Relaxed structures: Tb on Ga2AsSb(001)

The contact is strained to fit the semiconductor's face, in one or more orientations, and the learned potential PET-MAD chose the terminations. DFT then relaxed each cell, with the semiconductor's middle held.

A periodic cell with two interfaces (As15Ga24Sb12Tb33), relaxed in r2SCAN:
84
Lattice="4.1757 4.1757 0 -8.3514 4.1757 0 1.1433 1.3897 43.053" pbc="T T T"
Ga -2.088 2.088 0
Ga 2.088 2.088 0
Ga -2.088 6.264 0
Sb 0 2.088 1.579
Sb -4.176 6.264 1.579
Sb 0 6.264 1.579
Ga -4.176 4.176 3.158
Ga 0 4.176 3.158
Ga -4.176 8.351 3.158
As -6.264 4.176 4.531
As -2.088 4.176 4.531
As 2.088 4.176 4.531
Ga -2.087 2.087 5.892
Ga -6.264 6.262 5.894
Ga -2.084 6.262 5.889
Sb -0.002 2.079 7.526
Sb -4.17 6.246 7.517
Sb 0.001 6.241 7.525
Ga -4.165 4.15 9.356
Ga -0.011 4.154 9.389
Ga -4.165 8.332 9.357
Tb -2.08 2.053 9.999
Tb -6.257 6.235 9.981
Tb -2.09 6.25 9.989
Tb -4.181 4.1 12.274
Tb 0.046 4.161 12.281
Tb -4.203 8.318 12.268
As -2.008 2.12 12.923
As -6.285 6.15 12.866
As -2.159 6.199 12.885
Tb 0.224 1.891 15.287
Tb -2.225 4.336 15.3
Tb -4.698 6.722 15.317
Tb -5.742 3.577 15.352
Tb 1.087 5.235 15.447
Tb -2.801 6.243 18.249
Tb -3.675 2.943 18.299
Tb -0.344 3.753 18.294
Tb 3.025 4.606 18.273
Tb -6.18 5.477 18.257
Tb 1.62 3.173 21.146
Tb -3.345 8.155 21.132
Tb -1.731 2.361 21.208
Tb -4.209 4.848 21.179
Tb -0.846 5.674 21.157
Tb 3.24 4.369 24.136
Tb -6.286 5.537 24.05
Tb -2.662 6.168 24.087
Tb -0.348 3.687 24.206
Tb 0.146 6.438 26.396
As -2.555 8.077 26.417
As 1.744 3.86 26.508
Ga -2.026 4.39 26.652
Tb -4.604 5.982 26.926
Tb -0.297 1.857 27.145
Ga -0.763 5.652 29.075
Tb -2.673 7.898 29.44
Tb -2.926 3.651 29.517
Tb 1.676 3.887 29.557
As -4.835 5.856 29.641
Ga -0.525 1.884 30.01
Tb -0.842 5.647 32.031
Tb -4.995 5.555 32.365
Sb -2.739 3.418 32.642
Sb 1.204 3.504 32.677
Sb -3.067 7.77 32.674
Ga 0.995 1.488 34.394
Ga 1.348 5.526 34.376
Ga -2.909 5.559 34.465
As -5.138 5.606 35.723
As -0.823 5.612 35.759
As 3.256 5.6 35.889
Ga -0.942 7.701 37.131
Ga -0.934 3.548 37.171
Ga 3.233 3.466 37.163
Sb -3.032 3.478 38.727
Sb 1.143 3.478 38.727
Sb -3.032 7.653 38.727
Ga 1.143 1.39 40.305
Ga -3.032 5.565 40.305
Ga 1.143 5.565 40.305
As -5.12 5.565 41.679
As -0.945 5.565 41.679
As 3.231 5.565 41.679
